Crystal record: Ir2AuZn4 (Cmmm)

The starting structure is a guess, made by putting other elements into another crystal's structure, and relaxing or resizing it with learned potentials.

Method
We optimised the atoms and lattice with plane-wave r2SCAN in our DFT code, keeping the symmetry. For comparison we relaxed it with PBEsol (our DFT code) and the machine-learned potential SevenNet-l3i5.

Computing times, on virtual CPUs of a shared AMD EPYC server
Method | k-points | One run
r2SCAN (our DFT code) | 7×7×8 | 71 s on 1 CPU
PBEsol (our DFT code) | 7×7×8 | 33 s on 1 CPU
r2SCAN-L (VASP) | 7×7×8 | not given
r2SCAN+SOC (our DFT code) | 7×7×8 | 88 s on 2 CPUs
HSE06 (our DFT code) | 6×6×7 | 66 s on 4 CPUs
SevenNet-l3i5 | n/a | under 1 s on 1 CPU
One run is the wall time to compute the 7-atom cell from scratch, at fixed geometry with those k-points, plus any analysis of its bands, orbitals and charges, which differs between methods.

The resistivity is only the part that phonons cause in a perfect, ordered crystal, by the Boltzmann equation with harmonic phonons and no thermal expansion. In tests, half of 74 compounds measured 1.1 to 2 times r2SCAN's value, or 1.2 to 2.1 times PBEsol's, in part from their defects. A quarter measured more, carbides often several times as much, and a few about a third less than was computed. Spin-orbit coupling is left out, and can matter with Au or Ir: in tests with Ta, W, Re, Ir and Pt, leaving it out put the resistivity 4 to 36% low. The mean over directions is the inverse of the mean conductivity, and is near a polycrystal's value.

Structure
The crystal is orthorhombic (Cmmm). Its primitive cell in POSCAR format:
Ir2AuZn4
1.0
2.9562 -4.2873 0
2.9562 4.2873 0
0 0 4.2333
Zn Ir Au
4 2 1
Direct
0 0.5 0.5
0.5 0 0.5
0.2107 0.2107 0
0.7893 0.7893 0
0.7328 0.2672 0
0.2672 0.7328 0
0.5 0.5 0.5

Properties
Method | Formation energy (eV/atom) | Volume per atom (Å³) | Resistivity from phonons at 300 K (mean over directions), in μΩ cm | Bulk modulus (GPa)
r2SCAN | −0.271 | 15.33 | 7.07 | n/a
PBEsol | −0.204 | 15.14 | 7.08 | 171
SevenNet-l3i5 | −0.236 | 16.02 | n/a | 155

It has no band gap in r2SCAN. It has none in HSE06 either.

Stability
At 0 K, r2SCAN finds no imaginary vibration in a supercell of 84 atoms.